Relaxed surfaces of NaZn3Ni8Sr6Ir2Si2 (P-3m1)

Miller indices refer to the conventional cell with roughly a = 4.1 Å, c = 32.9 Å. A slab's termination, or an adsorbate's site, needn't be the most stable one. Unless it was free, the lattice is the bulk crystal's, which may come from another functional.

A (0001) slab (2 Ir, 1 Na, 8 Ni, 2 Si, 6 Sr and 3 Zn atoms), relaxed in r2SCAN+rVV10 with the first 16 atoms held:
22
Lattice="4.1192 0 0 -2.0596 3.5673 0 0 0 44.6911" pbc="T T F"
Sr 0 0 12.802
Ir 2.06 1.189 15.003
Si 0 2.378 15.388
Ni 0 0 15.857
Sr 2.06 1.189 18.069
Ni 0 2.378 20.387
Zn 0 0 20.657
Ni 2.06 1.189 20.927
Sr 0 2.378 23.245
Ni 0 0 25.457
Si 2.06 1.189 25.927
Ir 0 2.378 26.311
Sr 0 0 28.512
Ni 2.06 1.189 30.881
Zn 0 2.378 31.157
Ni 0 0 31.466
Sr 0 2.378 7.737
Ni 0 0 9.827
Zn 2.06 1.189 10.16
Ni 0 2.378 10.448
Sr 2.06 1.189 33.602
Na 0 0 36.888

A (11-20) slab (10 Ir, 5 Na, 40 Ni, 10 Si, 30 Sr and 15 Zn atoms), relaxed in r2SCAN+rVV10:
110
Lattice="7.1346 0 0 0 32.6676 0 0 0 23.6384" pbc="T T F"
Sr 2.351 3.61 7.406
Sr 4.68 13.754 7.395
Sr 2.454 18.914 7.395
Sr 4.784 29.057 7.406
Sr 0.03 8.592 7.502
Sr 7.104 24.076 7.502
Zn 4.794 5.945 7.638
Zn 0 16.334 7.647
Zn 2.341 26.723 7.638
Ni 0.08 11.494 7.738
Ni 7.055 21.174 7.738
Ni 0.064 5.714 7.803
Ni 2.385 6.223 7.809
Ir 4.804 10.85 7.764
Ni 2.406 16.129 7.807
Ni 4.729 16.539 7.807
Ir 2.33 21.817 7.764
Ni 4.749 26.445 7.809
Ni 7.071 26.954 7.803
Si 2.426 11.169 7.866
Si 4.709 21.498 7.866
Na 0 0 8.081
Sr 5.97 3.461 9.619
Sr 1.182 13.767 9.647
Sr 5.953 18.901 9.647
Sr 1.164 29.206 9.619
Na 3.567 0 9.74
Ni 3.623 5.547 9.725
Ni 5.964 6.189 9.746
Sr 3.633 8.542 9.658
Si 5.968 11.075 9.735
Ni 5.96 16.037 9.742
Ni 1.174 16.631 9.742
Si 1.167 21.593 9.735
Sr 3.502 24.126 9.658
Ni 1.171 26.479 9.746
Ni 3.512 27.121 9.725
Zn 1.229 5.87 9.816
Ir 1.192 10.662 9.82
Ni 3.583 11.601 9.836
Zn 3.567 16.334 9.817
Ni 3.552 21.067 9.836
Ir 5.943 22.005 9.82
Zn 5.905 26.798 9.816
Na 0 0 11.819
Sr 2.408 3.376 11.819
Ni 0.019 5.508 11.819
Zn 4.797 5.824 11.819
Ni 2.446 6.102 11.819
Sr 0.057 8.451 11.819
Ir 4.887 10.689 11.819
Si 2.474 11.042 11.819
Ni 0.056 11.601 11.819
Sr 4.751 13.756 11.819
Ni 2.352 16.08 11.819
Zn 0 16.334 11.819
Ni 4.782 16.588 11.819
Sr 2.384 18.911 11.819
Ni 7.079 21.067 11.819
Si 4.66 21.626 11.819
Ir 2.247 21.978 11.819
Sr 7.077 24.217 11.819
Ni 4.689 26.565 11.819
Zn 2.338 26.844 11.819
Ni 7.116 27.16 11.819
Sr 4.727 29.292 11.819
Zn 1.229 5.87 13.823
Ir 1.192 10.662 13.818
Ni 3.583 11.601 13.803
Zn 3.567 16.334 13.822
Ni 3.552 21.067 13.803
Ir 5.943 22.005 13.818
Zn 5.905 26.798 13.823
Na 3.567 0 13.899
Ni 3.623 5.547 13.913
Ni 5.964 6.189 13.893
Si 5.968 11.075 13.904
Ni 5.96 16.037 13.897
Ni 1.174 16.631 13.897
Si 1.167 21.593 13.904
Ni 1.171 26.479 13.893
Ni 3.512 27.121 13.913
Sr 5.97 3.461 14.019
Sr 3.633 8.542 13.98
Sr 1.182 13.767 13.991
Sr 5.953 18.901 13.991
Sr 3.502 24.126 13.98
Sr 1.164 29.206 14.019
Na 0 0 15.558
Ni 0.064 5.714 15.836
Ni 2.385 6.223 15.829
Si 2.426 11.169 15.772
Ni 2.406 16.129 15.831
Ni 4.729 16.539 15.831
Si 4.709 21.498 15.772
Ni 4.749 26.445 15.829
Ni 7.071 26.954 15.836
Ir 4.804 10.85 15.874
Ni 0.08 11.494 15.9
Ni 7.055 21.174 15.9
Ir 2.33 21.817 15.874
Zn 4.794 5.945 16
Zn 0 16.334 15.991
Zn 2.341 26.723 16
Sr 0.03 8.592 16.136
Sr 7.104 24.076 16.136
Sr 2.351 3.61 16.233
Sr 4.68 13.754 16.243
Sr 2.454 18.914 16.243
Sr 4.784 29.057 16.233

A (11-22) slab (10 Ir, 5 Na, 40 Ni, 10 Si, 30 Sr and 15 Zn atoms), relaxed in r2SCAN+rVV10 with the first 48 atoms held:
110
Lattice="7.1346 0 0 0 32.9263 0 0 0 26.8156" pbc="T T F"
Ni 5.946 15.68 11.331
Zn 3.567 15.948 11.364
Ni 1.189 16.216 11.398
Na 0 32.411 11.364
Sr 5.946 18.516 11.688
Sr 2.378 2.835 11.787
Ni 3.567 20.71 11.965
Si 1.189 21.176 12.024
Ni 0 4.966 12.056
Zn 4.756 5.273 12.094
Ni 2.378 5.547 12.129
Ir 5.946 21.557 12.072
Sr 3.567 23.741 12.347
Sr 0 7.897 12.425
Ni 1.189 26.091 12.643
Ir 4.756 10.081 12.7
Si 2.378 10.462 12.749
Zn 5.946 26.365 12.678
Ni 3.567 26.672 12.717
Ni 0 10.928 12.807
Sr 1.189 28.803 12.985
Sr 4.756 13.122 13.084
Ni 2.378 15.422 13.374
Zn 0 15.69 13.408
Ni 4.756 15.958 13.442
Na 3.567 32.153 13.408
Sr 2.378 18.258 13.732
Sr 5.946 2.577 13.83
Ni 0 20.452 14.008
Ni 3.567 4.708 14.099
Zn 1.189 5.015 14.138
Si 4.756 20.918 14.067
Ir 2.378 21.3 14.115
Ni 5.946 5.289 14.172
Sr 0 23.483 14.391
Sr 3.567 7.639 14.469
Ir 1.189 9.823 14.744
Ni 4.756 25.833 14.687
Zn 2.378 26.107 14.721
Si 5.946 10.204 14.792
Ni 0 26.414 14.76
Ni 3.567 10.67 14.851
Sr 4.756 28.546 15.029
Sr 1.189 12.865 15.127
Ni 5.946 15.165 15.417
Zn 3.567 15.433 15.451
Ni 1.189 15.7 15.485
Na 0 31.896 15.451
Sr 2.327 3.663 7.463
Zn 4.757 5.906 7.964
Ni 0.023 5.65 8.088
Sr 7.101 8.557 8.147
Ni 2.347 6.19 8.162
Ir 4.754 10.784 8.727
Sr 4.657 13.716 8.69
Si 2.376 11.075 8.823
Ni 0.026 11.405 8.759
Zn 7.131 16.251 9.296
Ni 2.397 16.019 9.372
Ni 4.735 16.441 9.436
Sr 2.448 18.843 9.357
Sr 5.937 3.184 9.586
Na 3.323 32.767 9.565
Ni 7.066 21.065 9.927
Ni 3.581 5.266 9.986
Zn 1.189 5.566 10.099
Ni 5.93 5.878 10.085
Si 4.704 21.374 10.065
Ir 2.314 21.694 10.068
Sr 0.01 23.977 10.108
Sr 3.576 8.241 10.27
Zn 2.381 26.585 10.6
Sr 4.81 28.922 10.63
Ir 1.141 10.298 10.691
Si 5.92 10.718 10.714
Ni 4.778 26.271 10.677
Ni 7.119 26.81 10.74
Ni 3.515 11.273 10.849
Sr 1.153 13.412 10.903
Sr 5.981 17.968 15.913
Ni 3.619 20.108 15.967
Ni 0.016 4.57 16.076
Ni 2.357 5.11 16.139
Si 1.215 20.662 16.101
Ir 5.994 21.083 16.125
Sr 2.325 2.458 16.186
Zn 4.754 4.795 16.216
Sr 3.559 23.139 16.546
Sr 7.124 7.403 16.708
Ir 4.821 9.686 16.748
Ni 1.205 25.502 16.73
Zn 5.945 25.814 16.717
Si 2.431 10.006 16.75
Ni 3.553 26.114 16.829
Ni 0.069 10.316 16.888
Sr 1.198 28.197 17.229
Na 3.811 31.539 17.25
Ni 2.399 14.94 17.38
Ni 4.738 15.361 17.444
Sr 4.686 12.537 17.459
Zn 0.004 15.129 17.519
Si 4.758 20.305 17.993
Sr 2.477 17.664 18.126
Ni 7.108 19.975 18.057
Ir 2.38 20.597 18.089
Sr 0.034 22.823 18.669
Ni 4.788 25.19 18.654
Ni 7.112 25.731 18.728
Zn 2.377 25.474 18.851
Sr 4.808 27.718 19.353

A (11-21) slab (10 Ir, 5 Na, 40 Ni, 10 Si, 30 Sr and 15 Zn atoms), relaxed in r2SCAN+rVV10 with the first 40 atoms held:
110
Lattice="7.1346 0 0 3.5673 32.7325 0 0 0 25.4651" pbc="T T F"
Ni 3.567 20.962 10.873
Si 8.324 21.431 10.902
Ir 5.946 21.815 10.927
Sr 3.567 24.011 11.065
Ni 8.324 26.375 11.214
Zn 5.946 26.651 11.231
Ni 3.567 26.96 11.251
Sr 8.324 29.103 11.386
Na 3.567 32.473 11.599
Sr 2.378 3.111 11.811
Ni 7.135 5.255 11.946
Zn 4.756 5.563 11.966
Ni 2.378 5.839 11.983
Sr 7.135 8.203 12.132
Ir 4.756 10.4 12.271
Si 2.378 10.783 12.295
Ni 7.135 11.252 12.324
Sr 4.756 13.459 12.463
Ni 2.378 15.773 12.609
Zn 7.135 16.042 12.626
Ni 4.756 16.312 12.643
Sr 2.378 18.625 12.789
Ni 7.135 20.833 12.928
Si 4.756 21.301 12.958
Ir 2.378 21.685 12.982
Sr 7.135 23.882 13.121
Ni 4.756 26.246 13.27
Zn 9.513 26.521 13.287
Ni 7.135 26.83 13.306
Sr 4.756 28.974 13.442
Na 7.135 32.344 13.654
Sr 5.946 2.981 13.867
Ni 3.567 5.125 14.002
Zn 1.189 5.434 14.021
Ni 5.946 5.709 14.039
Sr 3.567 8.073 14.188
Ir 1.189 10.27 14.326
Si 5.946 10.653 14.35
Ni 3.567 11.122 14.38
Sr 8.324 13.33 14.519
Sr 2.325 3.666 7.439
Zn 4.755 5.938 7.803
Sr 7.102 8.594 7.823
Ni 7.156 5.685 7.943
Ni 2.345 6.23 7.982
Sr 4.651 13.773 8.044
Ir 4.754 10.852 8.26
Si 2.376 11.154 8.339
Ni 7.159 11.478 8.254
Sr 2.447 18.947 8.361
Zn 7.13 16.331 8.466
Ni 2.4 16.133 8.606
Ni 4.725 16.53 8.633
Ni 7.063 21.203 8.809
Sr 7.148 24.117 8.82
Si 4.7 21.521 8.933
Ir 9.446 21.832 8.92
Zn 9.514 26.745 9.146
Sr 4.795 29.087 9.053
Ni 4.778 26.445 9.237
Ni 7.117 26.988 9.27
Sr 5.935 3.327 9.592
Na 6.991 32.652 9.774
Ni 3.58 5.422 9.862
Ni 5.928 6.045 9.922
Zn 1.188 5.732 9.955
Sr 3.574 8.412 9.958
Si 5.917 10.912 10.248
Ir 8.274 10.497 10.251
Ni 3.515 11.474 10.348
Sr 8.29 13.626 10.271
Ni 5.954 15.893 10.537
Zn 3.564 16.174 10.619
Ni 8.309 16.483 10.577
Sr 5.95 18.761 10.595
Zn 3.571 15.913 14.632
Ni 5.959 15.598 14.67
Ni 8.315 16.19 14.714
Ni 3.619 20.607 14.901
Sr 5.978 18.457 14.952
Si 8.351 21.166 15.003
Ir 5.994 21.585 15.002
Sr 3.563 23.667 15.302
Ni 8.348 26.015 15.33
Zn 5.952 26.338 15.296
Ni 3.562 26.655 15.389
Sr 8.344 28.723 15.647
Na 3.739 32.169 15.613
Ni 7.148 5.136 15.986
Ni 2.355 5.674 16.012
Zn 4.751 5.363 16.108
Sr 2.312 3.038 16.24
Ir 4.82 10.259 16.334
Si 2.43 10.58 16.317
Sr 7.126 7.989 16.445
Ni 7.202 10.901 16.434
Ni 2.41 15.54 16.611
Ni 4.735 15.956 16.644
Zn 7.14 15.733 16.776
Sr 4.686 13.146 16.866
Si 4.759 20.915 16.91
Ni 7.109 20.595 16.994
Ir 2.381 21.219 16.991
Sr 2.478 18.297 17.198
Ni 4.796 25.868 17.273
Ni 7.12 26.37 17.31
Na 7.294 32.095 17.255
Sr 7.167 23.478 17.433
Zn 9.524 26.134 17.449
Sr 4.84 28.452 17.828

A (10-11) slab (6 Ir, 3 Na, 24 Ni, 6 Si, 18 Sr and 9 Zn atoms), relaxed in r2SCAN+rVV10 with the first 29 atoms held:
66
Lattice="4.1192 0 0 2.0596 32.8618 0 0 0 28.4874" pbc="T T F"
Ni 4.119 10.691 11.95
Sr 2.06 2.453 12.246
Ni 2.06 25.755 12.398
Ni 2.06 5.171 12.543
Zn 4.119 15.463 12.471
Sr 2.06 28.473 12.695
Ni 4.119 20.234 12.992
Si 2.06 10.095 13.081
Sr 4.119 23.271 13.323
Ni 2.06 15.065 13.623
Ni 4.119 26.208 13.644
Zn 4.119 4.767 13.695
Sr 2.06 17.906 13.934
Ir 4.119 9.584 14.221
Na 4.119 31.7 14.244
Ir 2.06 20.954 14.266
Sr 4.119 12.632 14.554
Ni 2.06 4.33 14.843
Zn 2.06 25.771 14.792
Ni 4.119 15.473 14.864
Sr 2.06 7.267 15.164
Si 4.119 20.443 15.407
Ni 2.06 10.304 15.496
Sr 4.119 2.066 15.792
Ni 4.119 25.368 15.945
Zn 2.06 15.076 16.017
Ni 4.119 4.783 16.089
Sr 4.119 28.085 16.241
Ni 2.06 19.847 16.538
Zn 2.06 26.248 7.748
Ni 4.119 26.036 8.884
Sr 4.119 28.732 9.03
Si 4.119 10.222 9.713
Ni 2.06 20.685 9.686
Sr 2.06 23.614 9.694
Ni 2.06 26.607 10.093
Ni 4.119 15.442 10.2
Sr 4.119 18.263 10.226
Ir 2.06 10.005 10.637
Ir 4.119 21.233 10.687
Sr 2.06 13.016 10.761
Na 2.06 31.923 10.963
Ni 2.06 15.838 11.229
Zn 4.119 26.165 11.259
Ni 4.119 4.692 11.447
Sr 4.119 7.616 11.515
Si 2.06 20.721 11.936
Si 4.119 9.803 16.55
Sr 2.06 22.931 16.973
Ni 2.06 25.851 17.041
Zn 2.06 4.364 17.228
Ni 4.119 14.675 17.167
Na 2.06 31.471 17.515
Sr 4.119 17.556 17.705
Ir 2.06 9.273 17.793
Ir 4.119 20.56 17.844
Sr 2.06 12.243 18.262
Ni 4.119 3.911 18.392
Ni 2.06 15.065 18.379
Sr 4.119 6.897 18.792
Ni 4.119 9.813 18.8
Si 2.06 20.319 18.769
Sr 2.06 1.783 19.453
Zn 4.119 14.842 19.527
Ni 2.06 4.478 19.603
Zn 4.119 4.263 20.74

A (11-21) slab (10 Ir, 5 Na, 40 Ni, 10 Si, 30 Sr and 15 Zn atoms), relaxed in r2SCAN+rVV10 with the first 41 atoms held:
110
Lattice="7.1346 0 0 3.5673 32.7325 0 0 0 25.5285" pbc="T T F"
Ni 8.324 26.375 10.893
Zn 5.946 26.651 10.91
Ni 3.567 26.96 10.93
Sr 8.324 29.103 11.065
Na 3.567 32.473 11.278
Sr 2.378 3.111 11.49
Ni 7.135 5.255 11.625
Zn 4.756 5.563 11.645
Ni 2.378 5.839 11.662
Sr 7.135 8.203 11.811
Ir 4.756 10.4 11.95
Si 2.378 10.783 11.974
Ni 7.135 11.252 12.003
Sr 4.756 13.459 12.142
Ni 2.378 15.773 12.288
Zn 7.135 16.042 12.305
Ni 4.756 16.312 12.322
Sr 2.378 18.625 12.468
Ni 7.135 20.833 12.607
Si 4.756 21.301 12.637
Ir 2.378 21.685 12.661
Sr 7.135 23.882 12.8
Ni 4.756 26.246 12.949
Zn 9.513 26.521 12.966
Ni 7.135 26.83 12.985
Sr 4.756 28.974 13.121
Na 7.135 32.344 13.333
Sr 5.946 2.981 13.545
Ni 3.567 5.125 13.681
Zn 1.189 5.434 13.7
Ni 5.946 5.709 13.717
Sr 3.567 8.073 13.867
Ir 1.189 10.27 14.005
Si 5.946 10.653 14.029
Ni 3.567 11.122 14.059
Sr 8.324 13.33 14.198
Ni 5.946 15.643 14.344
Zn 3.567 15.913 14.361
Ni 8.324 16.182 14.378
Sr 5.946 18.496 14.524
Ni 3.567 20.703 14.663
Sr 4.65 13.713 7.734
Sr 6.937 8.469 7.757
Ir 4.732 10.771 7.934
Ni 7.142 11.387 7.909
Si 2.358 11.076 8.005
Zn 7.133 16.292 8.145
Sr 2.479 18.903 8.052
Ni 2.403 16.088 8.283
Ni 4.729 16.48 8.306
Ni 7.115 21.161 8.536
Sr 7.173 24.086 8.498
Ir 2.385 21.781 8.626
Si 4.762 21.467 8.665
Zn 9.515 26.75 8.824
Sr 4.809 29.084 8.752
Ni 4.78 26.44 8.914
Ni 7.117 26.968 8.946
Sr 5.917 3.527 9.155
Ni 3.596 5.528 9.64
Zn 1.179 5.831 9.561
Na 7.181 32.597 9.603
Ni 5.927 6.148 9.678
Sr 3.547 8.411 9.713
Ir 8.254 10.472 9.931
Si 5.898 10.921 9.922
Sr 8.29 13.6 9.938
Ni 3.503 11.456 10.017
Ni 5.954 15.874 10.219
Zn 3.566 16.165 10.296
Ni 8.313 16.459 10.255
Sr 5.978 18.751 10.269
Ni 3.622 20.885 10.615
Si 8.357 21.448 10.586
Ir 5.999 21.858 10.646
Sr 3.565 23.979 10.637
Si 8.335 21.193 14.704
Ir 5.973 21.593 14.688
Sr 3.55 23.711 14.966
Ni 8.343 26.036 15.011
Zn 5.946 26.35 14.976
Ni 3.557 26.683 15.07
Sr 8.33 28.743 15.332
Na 3.561 32.217 15.362
Zn 4.756 5.323 15.71
Sr 2.375 2.93 15.785
Ni 7.14 5.029 15.762
Ni 2.359 5.626 15.773
Ir 4.815 10.297 16.018
Si 2.423 10.615 15.994
Ni 7.197 10.943 16.101
Sr 7.131 8.004 16.15
Ni 2.398 15.569 16.321
Ni 4.736 16.009 16.348
Zn 7.135 15.783 16.442
Sr 4.687 13.185 16.547
Si 4.737 20.971 16.627
Ni 7.082 20.629 16.694
Ir 2.338 21.279 16.722
Sr 2.452 18.345 16.867
Ni 4.787 25.897 16.955
Ni 7.113 26.399 16.991
Na 7.116 32.094 17.022
Sr 7.144 23.511 17.125
Zn 9.515 26.162 17.13
Sr 4.819 28.476 17.519
Ni 3.606 5.075 17.699
Ni 5.948 5.538 17.721
Sr 5.821 2.915 17.932
Zn 1.201 5.221 17.861

A (10-13) slab (8 Ir, 4 Na, 32 Ni, 8 Si, 24 Sr and 12 Zn atoms), relaxed in r2SCAN+rVV10 with the first 41 atoms held:
88
Lattice="4.1192 0 0 2.0596 34.376 0 0 0 29.9812" pbc="T T F"
Sr 2.06 0.617 12.087
Ir 2.06 8.298 12.1
Si 4.119 19.789 12.111
Sr 4.119 5.836 12.545
Ni 4.119 13.785 12.647
Zn 2.06 25.13 12.609
Ni 2.06 3.215 12.938
Sr 2.06 11.212 13.055
Ni 2.06 18.973 13.095
Na 4.119 31.044 13.296
Ni 4.119 8.74 13.496
Sr 4.119 16.501 13.536
Ni 4.119 24.497 13.653
Ni 2.06 13.928 13.945
Zn 4.119 2.583 13.982
Sr 2.06 21.876 14.046
Si 2.06 7.923 14.48
Ir 4.119 19.414 14.491
Sr 4.119 27.095 14.504
Ni 2.06 1.918 15.016
Zn 4.119 13.301 14.991
Ni 2.06 24.684 14.966
Ir 4.119 7.188 15.49
Si 2.06 18.679 15.501
Sr 2.06 33.883 15.477
Sr 2.06 4.726 15.935
Ni 2.06 12.674 16.037
Zn 4.119 24.019 15.999
Ni 4.119 2.105 16.328
Sr 4.119 10.101 16.445
Ni 4.119 17.862 16.485
Na 2.06 29.934 16.686
Ni 2.06 7.629 16.886
Sr 2.06 15.39 16.926
Ni 2.06 23.387 17.043
Ni 4.119 12.817 17.335
Zn 2.06 1.472 17.372
Sr 4.119 20.766 17.436
Si 4.119 6.812 17.87
Ir 2.06 18.304 17.881
Sr 2.06 25.985 17.894
Si 2.06 10.126 8
Ni 2.06 4.158 8.392
Sr 4.119 1.87 8.547
Ir 4.119 9.456 8.789
Sr 2.06 7.021 8.986
Zn 4.119 25.988 9.189
Sr 4.119 12.45 9.404
Ni 2.06 14.938 9.416
Ni 4.119 4.374 9.483
Ni 4.119 20.139 9.88
Sr 2.06 17.666 9.983
Na 2.06 32.202 10.056
Ni 2.06 9.955 10.263
Ni 2.06 25.542 10.276
Ni 4.119 15.077 10.499
Zn 2.06 3.735 10.627
Sr 4.119 22.991 10.565
Sr 2.06 28.163 10.921
Si 4.119 9.087 11.128
Ir 2.06 20.476 11.056
Ni 4.119 3.051 11.625
Zn 2.06 14.428 11.637
Ni 4.119 25.829 11.559
Ni 4.119 0.763 18.419
Zn 2.06 12.165 18.36
Ni 4.119 23.554 18.356
Ir 2.06 6.105 18.914
Si 4.119 17.523 18.86
Sr 4.119 32.803 19.054
Sr 4.119 3.595 19.411
Ni 4.119 11.519 19.415
Zn 2.06 22.875 19.356
Ni 2.06 1.044 19.703
Ni 2.06 16.669 19.73
Na 4.119 28.774 19.927
Sr 2.06 8.916 19.988
Ni 4.119 6.437 20.093
Sr 4.119 14.21 20.54
Ni 4.119 22.246 20.502
Ni 2.06 11.636 20.664
Zn 4.119 0.598 20.789
Sr 2.06 19.61 20.997
Ir 4.119 17.185 21.207
Sr 4.119 24.751 21.437
Ni 2.06 22.469 21.594
Zn 4.119 11.162 21.754
Si 2.06 16.519 21.992

A (10-12) slab (6 Ir, 3 Na, 24 Ni, 6 Si, 18 Sr and 9 Zn atoms), relaxed in r2SCAN+rVV10 with the first 28 atoms held:
66
Lattice="4.1192 0 0 0 33.4377 0 0 0 26.0217" pbc="T T F"
Si 2.06 19.837 11.231
Zn 0 25.201 11.185
Si 2.06 9.033 11.306
Zn 0 14.435 11.268
Na 2.06 31.154 11.268
Zn 0 3.67 11.351
Ni 0 19.125 12.292
Ni 2.06 24.677 12.288
Ni 2.06 3.114 12.447
Ir 0 8.404 12.385
Ni 2.06 13.918 12.372
Sr 0 22.109 12.944
Sr 2.06 27.348 12.871
Sr 0 11.399 13.04
Sr 2.06 16.71 12.982
Sr 2.06 6 13.077
Sr 0 0.762 13.15
Ni 0 14.192 13.649
Ir 2.06 19.705 13.636
Ni 0 24.996 13.575
Ni 0 3.432 13.734
Ni 2.06 8.985 13.729
Si 0 19.076 14.716
Zn 2.06 24.44 14.67
Zn 2.06 2.909 14.837
Si 0 8.272 14.791
Zn 2.06 13.674 14.753
Na 0 30.393 14.753
Zn 2.06 25.642 7.698
Zn 2.06 15.078 7.809
Si 0 9.707 8.082
Na 0 31.81 8.276
Ni 0 25.322 8.814
Ir 2.06 9.212 8.925
Ni 0 14.735 8.927
Ni 2.06 19.944 8.963
Ni 0 3.935 9.098
Sr 0 27.99 9.191
Sr 2.06 12.199 9.348
Sr 0 17.512 9.332
Sr 2.06 1.665 9.421
Sr 0 6.802 9.442
Sr 2.06 22.835 9.378
Ir 0 20.405 10.134
Ni 2.06 25.756 10.073
Ni 2.06 4.235 10.175
Ni 2.06 14.99 10.176
Ni 0 9.824 10.36
Ni 2.06 18.268 15.655
Ni 0 2.321 15.942
Ir 2.06 7.715 15.896
Ni 0 13.128 15.937
Ni 0 23.896 15.861
Sr 0 26.493 16.524
Sr 0 5.26 16.639
Sr 2.06 21.312 16.585
Sr 2.06 10.611 16.692
Sr 0 15.872 16.698
Sr 2.06 0.085 16.787
Ni 2.06 24.234 16.927
Ni 2.06 13.399 17.007
Ni 0 8.17 17.059
Ir 0 18.888 17.091
Ni 2.06 2.749 17.205
Si 2.06 18.382 17.93
Zn 0 2.419 18.313

A (10-14) slab (8 Ir, 4 Na, 32 Ni, 8 Si, 24 Sr and 12 Zn atoms), relaxed in r2SCAN+rVV10 with the first 50 atoms held:
88
Lattice="4.1192 0 0 0 35.6481 0 0 0 30.5915" pbc="T T F"
Ir 0 8.835 11.943
Sr 2.06 23.594 11.902
Zn 0 14.968 12.027
Na 0 32.792 12.027
Ir 0 21.101 12.11
Sr 2.06 6.342 12.152
Ni 0 3.695 12.293
Sr 0 28.746 12.855
Ni 2.06 14.245 13.008
Si 2.06 20.273 13.046
Ni 2.06 26.302 13.084
Sr 0 11.645 13.17
Zn 2.06 2.966 13.272
Ni 2.06 9.142 13.374
Ni 0 19.367 13.948
Zn 0 25.542 14.05
Ni 0 2.207 14.238
Sr 2.06 16.864 14.152
Si 0 8.235 14.276
Ni 0 14.263 14.314
Sr 2.06 35.41 14.468
Ni 2.06 24.813 15.029
Ir 2.06 7.407 15.212
Sr 0 22.166 15.171
Zn 2.06 13.54 15.296
Na 2.06 31.364 15.296
Sr 0 4.914 15.421
Ir 2.06 19.673 15.38
Ni 2.06 2.268 15.562
Sr 2.06 27.318 16.124
Ni 0 12.817 16.277
Si 0 18.845 16.315
Sr 2.06 10.217 16.439
Ni 0 24.874 16.353
Zn 0 1.538 16.541
Ni 0 7.714 16.644
Ni 2.06 17.939 17.217
Zn 2.06 24.114 17.319
Sr 0 15.436 17.421
Ni 2.06 0.779 17.507
Si 2.06 6.807 17.545
Ni 2.06 12.836 17.583
Sr 0 33.983 17.737
Ni 0 23.385 18.298
Sr 2.06 20.739 18.44
Ir 0 5.979 18.481
Zn 0 12.112 18.565
Ir 0 18.246 18.649
Na 0 29.936 18.565
Sr 2.06 3.486 18.69
Sr 2.06 2.774 7.758
Ni 0 5.05 7.846
Si 0 11.009 8.022
Sr 0 7.838 8.716
Ir 2.06 10.274 8.742
Zn 2.06 16.338 8.769
Na 2.06 34.299 8.935
Ni 2.06 5.168 8.958
Sr 2.06 13.175 9.674
Ni 0 15.755 9.802
Zn 0 4.441 10.039
Ni 0 10.641 10.259
Sr 0 18.396 10.751
Zn 2.06 26.803 10.768
Ni 2.06 20.868 10.877
Ni 2.06 3.666 10.97
Si 2.06 9.707 11.044
Sr 0 1.237 11.146
Ni 2.06 15.74 11.059
Ni 0 26.235 11.793
Ni 0 0.847 18.799
Si 2.06 17.362 19.538
Sr 0 25.835 19.471
Ni 2.06 11.312 19.601
Ni 2.06 23.438 19.636
Ni 2.06 6.215 19.714
Zn 2.06 0.278 19.823
Sr 0 8.678 19.844
Ni 0 16.401 20.306
Zn 0 22.642 20.553
Ni 0 11.33 20.7
Sr 2.06 13.81 20.941
Ni 2.06 21.84 21.598
Ir 2.06 16.72 21.822
Sr 0 19.156 21.87
Si 0 15.98 22.543
Ni 0 21.914 22.709
Sr 2.06 24.135 22.903
